Relaxed structures: P31c Si3N4(10-10) on I41/a HfGeO4(103)

2 cells of Si3N4(10-10) on 2 of HfGeO4(103), with [1-21-3] along [3-1-1]; the film is strained by +3.5% and −3.6% in the plane and +0.4% along its normal. The learned potential PET-MAD placed the film on the substrate, for up to three pairs of terminations. DFT then relaxed up to 6 Å on each side of the interface, with the rest of the substrate held and the rest of the film rigid, and the same atoms of each slab alone.

The interface (28 Ge, 28 Hf, 96 N, 112 O and 72 Si atoms), relaxed in r2SCAN+rVV10:
336
Lattice="2.4228 8.9523 0 -9.6912 0 0 0 0 53.76" pbc="T T F"
O -6.326 2.409 6.574
O -1.481 2.409 6.574
O -2.994 8.52 6.662
O 1.852 8.52 6.662
O -6.577 5.044 7.022
O -1.732 5.044 7.022
Ge -5.317 1.181 7.223
Ge -0.472 1.181 7.223
O -5.516 7.906 7.556
O -0.671 7.906 7.556
Hf -7.185 6.788 7.662
Hf -2.34 6.788 7.662
O -8.812 1.92 8.119
O -3.966 1.92 8.119
Hf -7.237 3.456 8.056
Hf -2.391 3.456 8.056
O -3.747 5.077 8.315
O 1.099 5.077 8.315
O -6.293 1.144 8.883
O -1.447 1.144 8.883
Ge -4.849 8.589 8.97
Ge -0.003 8.589 8.97
O -3.513 7.479 9.287
O 1.333 7.479 9.287
O -5.724 3.62 9.521
O -0.878 3.62 9.521
O -6.197 6.307 9.517
O -1.351 6.307 9.517
Ge -4.847 5.17 9.651
Ge -0.001 5.17 9.651
O -6.13 8.915 10.133
O -1.285 8.915 10.133
O -8.115 3.162 10.306
O -3.27 3.162 10.306
Hf -4.81 1.751 10.371
Hf 0.036 1.751 10.371
O -4.021 5.718 11.126
O 0.824 5.718 11.126
Hf -7.294 7.162 11.116
Hf -2.449 7.162 11.116
O -5.965 0.046 11.317
O -1.119 0.046 11.317
Ge -7.281 3.688 11.78
Ge -2.435 3.688 11.78
O -6.444 5.239 11.875
O -1.599 5.239 11.875
O -5.968 2.509 11.998
O -1.122 2.509 11.998
O -8.569 1.386 12.282
O -3.724 1.386 12.282
O -5.684 7.593 12.435
O -0.839 7.593 12.435
Ge -7.268 0.201 12.493
Ge -2.423 0.201 12.493
O -8.569 3.87 12.977
O -3.724 3.87 12.977
Hf -4.846 5.661 13.201
Hf 0 5.661 13.201
O -3.261 7.075 13.155
O 1.584 7.075 13.155
Hf -4.846 2.168 13.908
Hf 0 2.168 13.908
O -6.43 0.753 13.954
O -1.584 0.753 13.954
O -5.967 3.958 14.132
O -1.122 3.958 14.132
Ge -7.268 7.628 14.615
Ge -2.423 7.628 14.615
O -8.853 0.236 14.674
O -4.007 0.236 14.674
O -5.967 6.443 14.826
O -1.122 6.443 14.826
O -3.724 5.32 15.111
O 1.122 5.32 15.111
O -8.107 2.575 15.264
O -3.261 2.575 15.264
Ge -7.268 4.135 15.322
Ge -2.423 4.135 15.322
O -3.724 7.805 15.806
O 1.122 7.805 15.806
Hf -7.268 0.642 16.03
Hf -2.423 0.642 16.03
O -5.684 2.057 15.984
O -0.839 2.057 15.984
Hf -4.846 6.102 16.737
Hf 0 6.102 16.737
O -6.43 4.687 16.783
O -1.584 4.687 16.783
O -5.967 7.892 16.961
O -1.122 7.892 16.961
Ge -4.846 2.61 17.444
Ge 0 2.61 17.444
O -4.007 4.17 17.503
O 0.839 4.17 17.503
O -8.39 1.425 17.655
O -3.545 1.425 17.655
O -6.147 0.302 17.94
O -1.301 0.302 17.94
O -3.261 6.509 18.093
O 1.584 6.509 18.093
Ge -7.268 8.069 18.151
Ge -2.423 8.069 18.151
O -6.147 2.786 18.634
O -1.301 2.786 18.634
O -5.684 5.992 18.812
O -0.839 5.992 18.812
Hf -7.268 4.577 18.858
Hf -2.423 4.577 18.858
Hf -7.268 1.084 19.566
Hf -2.423 1.084 19.566
O -6.43 8.621 19.612
O -1.584 8.621 19.612
O -8.39 2.874 19.789
O -3.545 2.874 19.789
Ge -4.846 6.544 20.273
Ge 0 6.544 20.273
O -4.007 8.104 20.331
O 0.839 8.104 20.331
O -3.545 5.359 20.484
O 1.301 5.359 20.484
O -6.132 4.288 20.695
O -1.314 4.255 20.72
O -5.668 1.462 20.874
O -0.818 1.479 20.869
Ge -4.893 3.04 20.941
Ge -0.034 3.051 20.944
O -6.107 6.716 21.524
O -1.276 6.694 21.521
O -8.105 0.979 21.737
O -3.287 0.995 21.744
Hf -7.217 8.515 21.662
Hf -2.385 8.509 21.685
Hf -2.504 4.971 22.345
O -4.109 3.661 22.399
O 0.686 3.701 22.427
Hf -7.314 4.973 22.363
O 1.206 6.65 22.632
O -3.575 6.741 22.63
O -6.497 3.124 22.866
O -1.697 3.1 22.992
O -1.187 0.165 23.13
O -6.047 0.21 23.253
Ge -2.412 1.471 23.285
Ge -7.249 1.566 23.259
O -1.297 8.204 23.701
Ge -4.877 6.913 23.804
O -6.126 8.129 23.785
O -5.808 5.416 23.884
Ge 0.037 7.046 23.869
O -1.063 5.619 24.244
O -8.721 1.692 24.261
O -3.851 1.757 24.325
Hf -0.204 3.314 24.417
Hf -4.98 3.515 24.421
O -3.302 4.796 24.47
O -8.179 4.571 24.621
O -6.257 1.937 24.889
O -1.461 1.644 24.97
Hf -0.213 0.124 25.143
Hf -5.049 0.279 25.097
O 1.078 7.417 25.204
O -3.801 7.282 25.257
Ge -2.489 5.981 25.579
Ge -7.922 4.929 26.318
O -0.429 3.361 26.396
O -1.567 7.524 26.376
N -4.802 3.514 26.651
O -6.609 5.96 26.934
N -8.732 0.164 26.974
N -5.834 0.903 27.024
O -7.496 3.35 27.018
N 0.296 5.7 27.044
N -2.449 5.069 27.151
N 0.564 8.857 27.343
Si -6.077 2.617 27.358
Si -0.234 7.303 27.399
Si -0.85 4.464 27.469
Si -7.181 0.144 27.599
Si -3.792 4.199 27.832
Si 2.158 8.809 28.166
Si -2.509 1.238 28.563
Si -6.382 5.944 28.564
N -2.891 2.958 28.773
N -4.767 5.29 28.92
N -6.076 2.487 29.142
N -0.554 4.187 29.119
N -6.74 7.556 29.115
N -0.88 1.083 29.183
N -0.19 6.968 29.174
N -4.33 8.704 29.173
N -3.833 0.486 29.449
N -7.517 5.007 29.483
Si -5.53 0.932 29.726
Si 0.473 5.422 29.74
Si -1.848 3.606 30.082
Si -6.694 3.677 30.268
Si -5.566 8.121 30.254
Si -0.665 8.131 30.339
Si -4.353 5.345 30.636
Si -0.67 0.937 30.847
N -2.666 4.943 30.904
N -8.707 0.479 31.117
N -1.28 2.499 31.319
N -5.431 4.193 31.338
N -4.887 6.912 31.282
N -5.956 0.874 31.441
N 0.624 8.678 31.36
N -7.823 3.092 31.454
N 0.065 5.355 31.453
N -1.799 7.553 31.487
Si -7.55 1.464 31.925
Si -1.556 5.891 31.886
Si 1.032 4.283 32.428
Si -2.601 8.756 32.445
Si -1.292 2.585 33.026
Si -5.787 4.31 33.043
Si -4.926 7.061 33.026
Si 0.27 8.786 33.043
N -3.735 0.588 33.288
N -7.369 5.064 33.288
N -0.976 0.973 33.581
N -7.861 1.298 33.602
N -2.795 3.211 33.621
N 0.013 3.536 33.601
N -4.61 5.449 33.581
N -1.804 5.774 33.602
N -6.429 7.688 33.621
N -3.622 8.012 33.601
N -5.551 2.827 33.916
N 0.506 7.303 33.916
Si -9.164 0.346 34.176
Si -3.97 2.071 34.16
Si -3.107 4.823 34.176
Si -7.604 6.548 34.16
Si -6.838 2.044 34.759
Si -0.781 6.52 34.759
Si 0.276 3.693 35.295
Si -3.358 8.169 35.295
N -6 0.859 35.729
N -7.816 3.094 35.739
N 0.057 5.335 35.729
N -1.758 7.57 35.739
N -3.603 1.959 35.846
N -7.237 6.436 35.846
N -9.134 0.231 35.913
N -3.077 4.707 35.913
N -0.845 2.755 36.229
N -4.479 7.231 36.229
Si -2.537 3.143 36.501
Si -6.171 7.619 36.501
Si -4.866 1.439 36.902
Si 1.191 5.915 36.902
Si -0.022 1.438 37.032
Si -3.656 5.914 37.032
Si -7.383 3.142 37.432
Si -1.326 7.618 37.432
N -5.692 2.756 37.704
N 0.365 7.232 37.704
N -4.29 0.23 38.02
N -7.924 4.706 38.02
N -8.451 1.959 38.087
N -2.394 6.435 38.087
N -1.157 0.859 38.204
N -2.971 3.095 38.194
N -4.792 5.335 38.204
N -6.605 7.571 38.194
Si -4.571 3.693 38.638
Si 1.486 8.169 38.638
Si -1.993 2.045 39.174
Si -5.628 6.521 39.174
Si -4.32 0.347 39.757
Si -8.816 2.072 39.774
Si -7.954 4.823 39.757
Si -2.758 6.548 39.774
N -0.706 2.826 40.018
N -4.34 7.302 40.018
N -3.016 1.298 40.332
N -7.639 3.211 40.312
N -4.832 3.536 40.333
N -6.65 5.774 40.332
N -1.582 7.688 40.312
N 1.225 8.012 40.333
N -5.824 0.973 40.352
N 0.233 5.449 40.352
N -8.58 0.588 40.647
N -2.523 5.065 40.647
Si -6.135 2.584 40.907
Si -0.941 4.309 40.891
Si -0.078 7.061 40.907
Si -4.575 8.786 40.891
Si -3.81 4.282 41.49
Si 2.247 8.758 41.49
Si -2.737 1.401 42.033
Si -6.371 5.877 42.033
N -2.969 3.067 42.426
N -6.604 7.543 42.426
N -1.127 0.835 42.496
N -4.761 5.311 42.496
N -0.559 4.223 42.558
N -4.194 8.699 42.558
N -6.091 2.514 42.651
N -0.034 6.991 42.651
N -3.847 0.448 42.963
N -7.481 4.924 42.963
Si -5.507 0.942 43.16
Si 0.55 5.418 43.16
Si -1.841 3.672 43.556
Si -5.475 8.148 43.556
Si -6.737 3.611 43.909
Si -0.68 8.087 43.909
Si -0.706 0.891 44.192
Si -4.34 5.367 44.192
N -8.708 0.446 44.465
N -2.651 4.922 44.465
N -1.243 2.498 44.659
N -4.877 6.974 44.659
N -5.81 1.04 44.807
N 0.247 5.516 44.807
N -5.5 4.31 44.958
N 0.557 8.787 44.958
N -7.891 2.958 45.133
N -1.834 7.435 45.133
Si -7.443 1.246 45.382
Si -1.386 5.722 45.382
Si 0.947 4.442 45.994
Si -2.687 8.919 45.994
Si -1.219 2.832 46.346
Si -4.853 7.308 46.346
Si -2.381 0.495 46.496
Si -6.015 4.971 46.496
N -0.804 4.425 46.658
N -4.438 8.901 46.658
N -3.927 0.546 46.972
N -7.561 5.022 46.972
N -1.225 1.467 47.208
N -4.859 5.943 47.208

The strained slab of P31c Si3N4(10-10) alone (96 N and 72 Si atoms), relaxed in r2SCAN+rVV10:
168
Lattice="2.4228 8.9523 0 -9.6912 0 0 0 0 33.6" pbc="T T F"
N -6.12 1.476 6.548
N -0.063 5.952 6.548
N -8.795 0.498 6.761
N -2.738 4.974 6.762
N -5.665 4.423 7.111
N 0.393 8.899 7.111
Si -7.258 0.499 7.266
Si -1.202 4.975 7.266
Si -6.095 2.835 7.418
Si -0.038 7.311 7.418
Si -3.911 4.426 7.772
Si 2.146 8.902 7.771
Si -2.604 1.234 8.369
Si -6.239 5.71 8.369
N -3.056 2.948 8.63
N -6.69 7.424 8.63
N -0.678 4.312 8.797
N -4.312 8.789 8.796
N -0.97 1.035 8.953
N -4.604 5.512 8.954
N -6.095 2.491 9.102
N -0.038 6.967 9.102
N -3.882 0.432 9.277
N -7.516 4.907 9.277
Si -5.566 0.883 9.573
Si 0.491 5.359 9.573
Si -1.907 3.606 9.857
Si -5.541 8.083 9.857
Si -6.697 3.667 10.202
Si -0.64 8.143 10.202
Si -0.675 0.94 10.604
Si -4.309 5.417 10.605
N -8.706 0.444 10.803
N -2.649 4.92 10.803
N -1.259 2.515 11.111
N -4.893 6.992 11.111
N -5.431 4.236 11.205
N 0.625 8.711 11.205
N -5.981 0.816 11.268
N -7.823 3.055 11.336
N 0.077 5.293 11.268
N -1.766 7.531 11.337
Si -7.585 1.39 11.732
Si -1.528 5.866 11.732
Si 1.028 4.256 12.281
Si -2.606 8.732 12.281
Si -1.312 2.592 12.859
Si -5.807 4.317 12.876
Si -4.946 7.068 12.859
Si 0.25 8.793 12.876
N -3.755 0.594 13.12
N -7.389 5.071 13.12
N -0.997 0.98 13.413
N -7.881 1.304 13.434
N -0.008 3.542 13.433
N -4.631 5.456 13.413
N -1.824 5.78 13.434
N -3.642 8.019 13.433
N -2.815 3.218 13.454
N -6.45 7.694 13.454
N -5.571 2.833 13.748
N 0.486 7.309 13.748
Si -9.184 0.353 14.008
Si -3.99 2.078 13.992
Si -3.127 4.829 14.008
Si -7.624 6.554 13.992
Si -6.859 2.051 14.592
Si -0.802 6.527 14.592
Si 0.256 3.699 15.127
Si -3.378 8.175 15.127
N -6.02 0.865 15.562
N -7.836 3.1 15.572
N 0.037 5.341 15.562
N -1.779 7.577 15.572
N -9.154 0.238 15.745
N -3.624 1.966 15.679
N -3.097 4.714 15.745
N -7.258 6.442 15.679
N -0.866 2.762 16.061
N -4.5 7.238 16.061
Si -2.557 3.15 16.334
Si -6.191 7.626 16.334
Si -4.886 1.446 16.735
Si 1.171 5.922 16.735
Si -0.042 1.444 16.865
Si -3.676 5.921 16.865
Si -7.403 3.149 17.265
Si -1.346 7.625 17.265
N -5.712 2.762 17.537
N 0.345 7.238 17.537
N -4.31 0.237 17.853
N -8.471 1.966 17.919
N -7.944 4.713 17.853
N -2.414 6.442 17.919
N -1.178 0.866 18.037
N -2.991 3.102 18.027
N -4.812 5.342 18.037
N -6.625 7.578 18.027
Si -4.592 3.7 18.471
Si 1.465 8.176 18.471
Si -2.014 2.051 19.006
Si -5.648 6.528 19.006
Si -4.34 0.354 19.59
Si -8.836 2.079 19.607
Si -7.975 4.83 19.59
Si -2.779 6.555 19.607
N -0.727 2.833 19.851
N -4.361 7.309 19.851
N -7.659 3.218 20.144
N -1.602 7.694 20.144
N -5.844 0.98 20.185
N -3.036 1.304 20.164
N -4.853 3.542 20.165
N 0.213 5.456 20.185
N -6.671 5.781 20.164
N 1.204 8.018 20.165
N -8.6 0.595 20.479
N -2.543 5.071 20.479
Si -6.156 2.591 20.739
Si -0.962 4.316 20.723
Si -0.099 7.067 20.739
Si -4.596 8.792 20.723
Si -3.83 4.289 21.323
Si 2.227 8.765 21.323
Si -2.757 1.408 21.865
Si -6.391 5.884 21.865
N -1.148 0.841 22.329
N -2.99 3.073 22.258
N -4.782 5.317 22.329
N -6.624 7.55 22.258
N -0.58 4.23 22.391
N -4.214 8.706 22.391
N -6.112 2.521 22.484
N -0.055 6.997 22.484
N -3.867 0.455 22.795
N -7.501 4.931 22.795
Si -5.527 0.949 22.992
Si 0.53 5.425 22.992
Si -1.861 3.679 23.389
Si -5.495 8.155 23.389
Si -6.758 3.617 23.742
Si -0.701 8.093 23.742
Si -0.726 0.898 24.025
Si -4.36 5.374 24.025
N -8.729 0.453 24.298
N -2.672 4.929 24.298
N -1.263 2.504 24.491
N -4.898 6.98 24.491
N -5.831 1.046 24.64
N 0.226 5.523 24.64
N -5.521 4.317 24.791
N 0.536 8.793 24.791
N -7.912 2.965 24.965
N -1.855 7.441 24.965
Si -7.464 1.253 25.214
Si -1.407 5.729 25.214
Si 0.927 4.449 25.826
Si -2.707 8.925 25.826
Si -1.24 2.839 26.178
Si -4.874 7.315 26.178
Si -2.401 0.501 26.329
Si -6.036 4.977 26.329
N -0.825 4.431 26.491
N -4.459 8.907 26.491
N -3.947 0.553 26.805
N -7.581 5.029 26.805
N -1.246 1.474 27.041
N -4.88 5.95 27.041

The interface (28 Ge, 28 Hf, 96 N, 112 O and 72 Si atoms), relaxed in r2SCAN+rVV10:
336
Lattice="2.4228 8.9523 0 -9.6912 0 0 0 0 56" pbc="T T F"
O -6.615 4.623 7.502
O -1.77 4.623 7.502
O -5.778 7.883 7.776
O -0.932 7.883 7.776
Hf -7.116 6.39 8.171
Hf -2.27 6.39 8.171
O -8.917 2.014 8.722
O -4.071 2.014 8.722
Hf -7.388 3.2 8.794
Hf -2.542 3.2 8.794
O -3.782 4.973 8.808
O 1.064 4.973 8.808
Ge -4.932 8.653 9.125
Ge -0.086 8.653 9.125
O -6.494 1.254 9.212
O -1.649 1.254 9.212
O -3.57 7.522 9.377
O 1.276 7.522 9.377
O -6.193 6.199 9.904
O -1.347 6.199 9.904
O -5.801 3.588 10.114
O -0.955 3.588 10.114
Ge -4.833 5.048 10.191
Ge 0.012 5.048 10.191
O -6.159 8.8 10.415
O -1.314 8.8 10.415
Hf -4.855 1.665 10.594
Hf -0.009 1.665 10.594
O -8.211 3.274 10.787
O -3.365 3.274 10.787
O -4.021 5.837 11.524
O 0.825 5.837 11.524
Hf -7.267 7.223 11.486
Hf -2.421 7.223 11.486
O -5.985 0.004 11.631
O -1.14 0.004 11.631
Ge -7.237 3.664 12.224
Ge -2.392 3.664 12.224
O -6.427 5.242 12.266
O -1.581 5.242 12.266
O -5.987 2.448 12.386
O -1.141 2.448 12.386
O -8.58 1.367 12.608
O -3.735 1.367 12.608
O -5.684 7.62 12.81
O -0.839 7.62 12.81
Ge -7.253 0.235 12.854
Ge -2.408 0.235 12.854
O -8.569 3.87 13.363
O -3.724 3.87 13.363
O -3.261 7.075 13.541
O 1.584 7.075 13.541
Hf -4.846 5.661 13.587
Hf 0 5.661 13.587
O -6.43 0.753 14.34
O -1.584 0.753 14.34
Hf -4.846 2.168 14.294
Hf 0 2.168 14.294
O -5.967 3.958 14.518
O -1.122 3.958 14.518
Ge -7.268 7.628 15.001
Ge -2.423 7.628 15.001
O -8.853 0.236 15.06
O -4.007 0.236 15.06
O -5.967 6.443 15.213
O -1.122 6.443 15.213
O -3.724 5.32 15.497
O 1.122 5.32 15.497
O -8.107 2.575 15.65
O -3.261 2.575 15.65
Ge -7.268 4.135 15.708
Ge -2.423 4.135 15.708
O -3.724 7.805 16.192
O 1.122 7.805 16.192
Hf -7.268 0.642 16.416
Hf -2.423 0.642 16.416
O -5.684 2.057 16.37
O -0.839 2.057 16.37
Hf -4.846 6.102 17.123
Hf 0 6.102 17.123
O -6.43 4.687 17.169
O -1.584 4.687 17.169
O -5.967 7.892 17.347
O -1.122 7.892 17.347
Ge -4.846 2.61 17.83
Ge 0 2.61 17.83
O -4.007 4.17 17.889
O 0.839 4.17 17.889
O -8.39 1.425 18.041
O -3.545 1.425 18.041
O -6.147 0.302 18.326
O -1.301 0.302 18.326
O -3.261 6.509 18.479
O 1.584 6.509 18.479
Ge -7.268 8.069 18.537
Ge -2.423 8.069 18.537
O -6.147 2.786 19.021
O -1.301 2.786 19.021
Hf -7.268 4.577 19.244
Hf -2.423 4.577 19.244
O -5.684 5.992 19.198
O -0.839 5.992 19.198
Hf -7.268 1.084 19.952
Hf -2.423 1.084 19.952
O -6.43 8.621 19.998
O -1.584 8.621 19.998
O -8.39 2.874 20.176
O -3.545 2.874 20.176
Ge -4.846 6.544 20.659
Ge 0 6.544 20.659
O -4.007 8.104 20.717
O 0.839 8.104 20.717
O -3.545 5.359 20.87
O 1.301 5.359 20.87
O -6.147 4.236 21.155
O -1.301 4.236 21.155
O -5.684 1.491 21.307
O -0.839 1.491 21.307
Ge -4.846 3.051 21.366
Ge 0 3.051 21.366
O -6.214 6.705 21.758
O -1.285 6.706 21.87
O -8.113 1.042 21.991
Hf -7.233 8.503 22.024
O -3.253 0.941 22.085
Hf -2.419 8.485 22.148
Hf -7.284 5.033 22.744
O -3.964 3.516 22.831
O 0.807 3.628 22.85
Hf -2.411 5.024 22.797
O -3.527 6.782 23.075
O 1.305 6.785 23.144
Ge -7.228 1.435 23.474
Ge -2.443 1.493 23.542
O -6.495 3.076 23.507
O -1.555 3.035 23.562
O -1.016 0.42 23.687
O -5.761 0.513 23.743
O -5.882 8.27 23.758
O -5.683 5.357 23.953
O -1.222 8.187 24.104
O -0.871 5.349 24.171
Ge -4.824 6.885 24.377
Ge -0.026 6.91 24.421
O -8.429 1.708 24.738
Hf -4.928 3.391 24.771
Hf 0.037 3.418 24.883
O -3.466 1.756 24.961
O -3.505 4.954 25.055
O -8.272 4.906 25.206
Hf -7.162 8.799 25.306
O -3.877 7.698 25.609
O 0.959 7.634 25.679
O -6.224 7.012 25.784
Hf -2.359 8.82 25.888
O -5.702 1.861 26.064
O -1.593 3.688 26.23
O -0.461 1.532 26.313
O -6.013 4.278 26.338
Ge -2.425 5.314 26.425
Ge -7.183 5.692 26.379
O -1.49 6.752 26.355
Ge -1.862 2.076 27.163
O -2.895 0.636 27.462
Ge -6.074 2.865 27.587
O -3.162 5.034 28.02
N -7.702 6.399 28.02
N 0.473 4.197 28.194
N -2.734 8.741 28.151
O -7.313 1.808 28.316
N -4.424 2.556 28.3
N -5.049 7.253 28.379
Si -4.058 0.906 28.697
O -6.486 4.193 28.736
N -1.85 2.733 28.825
Si -3.321 3.68 28.928
Si -7.916 4.921 28.906
Si -6.55 7.285 28.892
Si -3.881 8.073 29.215
Si -0.398 3.471 29.376
Si -7.495 1.811 29.937
Si -1.451 6.315 30.237
N -7.15 0.2 30.395
N 0.576 2.39 30.369
N -1.183 4.697 30.447
N -2.989 6.984 30.361
N -7.156 7.923 30.37
N -4.006 0.952 30.479
N -3.711 3.777 30.581
N -7.877 5.286 30.615
N -0.262 7.353 30.795
N -6.399 2.738 30.944
Si -4.692 2.46 31.131
Si 1.404 6.864 31.145
Si -5.917 8.574 31.474
Si -2.369 4.123 31.595
Si -1.131 8.682 31.624
Si -7.213 4.082 31.687
Si 0.16 2.373 32.053
Si -3.474 6.935 32.056
N -1.534 2.796 32.341
N -5.154 7.264 32.341
N -9.004 0.793 32.624
N -8.481 3.565 32.73
N -2.898 5.377 32.668
N -2.378 8.113 32.695
N -2.411 0.23 32.82
N -4.244 2.465 32.831
N -6.078 4.694 32.844
N 1.806 6.955 32.825
Si -2.654 1.867 33.276
Si -6.285 6.339 33.272
Si -5.23 3.515 33.807
Si 0.83 8.004 33.805
Si -8.958 0.739 34.386
Si -8.097 3.49 34.403
Si -2.901 5.215 34.386
Si -2.04 7.967 34.403
N -6.515 2.737 34.648
N -0.458 7.213 34.648
N 0.418 2.351 34.941
N -3.216 6.827 34.941
N -7.454 0.113 34.981
N -2.389 2.027 34.962
N -4.205 4.265 34.961
N -1.397 4.589 34.981
N -6.023 6.503 34.962
N 1.852 8.741 34.961
N -4.698 0.498 35.276
N -8.332 4.974 35.276
Si -6.28 1.253 35.52
Si -1.085 2.978 35.536
Si -0.223 5.729 35.52
Si -4.719 7.454 35.536
Si -3.411 1.28 36.119
Si -7.045 5.756 36.119
Si -4.468 4.108 36.655
Si 1.589 8.584 36.655
N -2.434 0.231 37.099
N -4.249 2.466 37.089
N -6.068 4.707 37.099
N 1.808 6.942 37.089
N -6.646 1.365 37.206
N -0.589 5.841 37.206
N -1.116 3.093 37.273
N -4.75 7.569 37.273
N -9.404 0.569 37.589
N -3.347 5.045 37.589
Si -7.713 0.181 37.861
Si -1.656 4.658 37.861
Si -5.384 1.885 38.262
Si 0.673 6.362 38.262
Si -0.536 1.887 38.392
Si -4.171 6.363 38.392
Si -2.866 0.182 38.792
Si -6.501 4.659 38.792
N -4.558 0.569 39.065
N -8.192 5.045 39.065
N -1.799 1.365 39.447
N -5.96 3.094 39.38
N -5.433 5.842 39.447
N 0.097 7.571 39.38
N -7.279 0.229 39.554
N 0.599 2.465 39.565
N -1.222 4.706 39.554
N -3.035 6.941 39.565
Si 0.379 4.107 39.998
Si -3.255 8.584 39.998
Si -8.256 1.28 40.534
Si -2.199 5.756 40.534
Si -1.434 1.252 41.134
Si -5.929 2.977 41.117
Si -5.068 5.729 41.134
Si 0.128 7.454 41.117
N -9.543 0.498 41.379
N -3.486 4.975 41.379
N -2.61 0.113 41.672
N -7.233 2.027 41.692
N -4.426 2.351 41.712
N 0.64 4.265 41.693
N -6.245 4.589 41.672
N -1.176 6.503 41.692
N 1.631 6.827 41.712
N -2.994 8.741 41.693
N -1.67 2.736 42.007
N -5.304 7.212 42.007
Si -4.114 0.74 42.267
Si -3.251 3.491 42.251
Si -7.748 5.216 42.267
Si -6.885 7.967 42.251
Si -0.383 3.518 42.85
Si -4.017 7.995 42.85
Si -7.513 1.923 43.393
Si -1.455 6.399 43.393
N -7.28 0.258 43.786
N -1.223 4.734 43.786
N 0.569 2.49 43.856
N -3.633 3.578 43.918
N -3.065 6.966 43.856
N -7.267 8.054 43.918
N -4.158 0.81 44.011
N -7.792 5.286 44.011
N -6.403 2.877 44.323
N -0.346 7.353 44.323
Si -4.742 2.382 44.52
Si 1.315 6.859 44.52
Si -2.352 4.128 44.917
Si -5.986 8.604 44.917
Si -7.146 4.19 45.269
Si -1.089 8.666 45.269
Si 0.147 2.433 45.552
Si -3.487 6.909 45.552
N -1.541 2.878 45.825
N -5.175 7.354 45.825
N -9.006 0.827 46.019
N -2.949 5.303 46.019
N -4.439 2.284 46.167
N 1.618 6.761 46.167
N -8.383 3.49 46.318
N -2.326 7.966 46.318
N -2.358 0.366 46.493
N -5.992 4.842 46.493
Si -2.806 2.078 46.742
Si -6.44 6.555 46.742
Si -5.14 3.358 47.354
Si 0.917 7.834 47.354
Si -9.03 0.492 47.706
Si -2.973 4.968 47.706
Si -7.868 2.83 47.856
Si -1.811 7.306 47.856
N -3.388 3.376 48.018
N -7.022 7.852 48.018
N -6.323 2.778 48.332
N -0.266 7.255 48.332
N -9.024 1.857 48.568
N -2.967 6.334 48.568
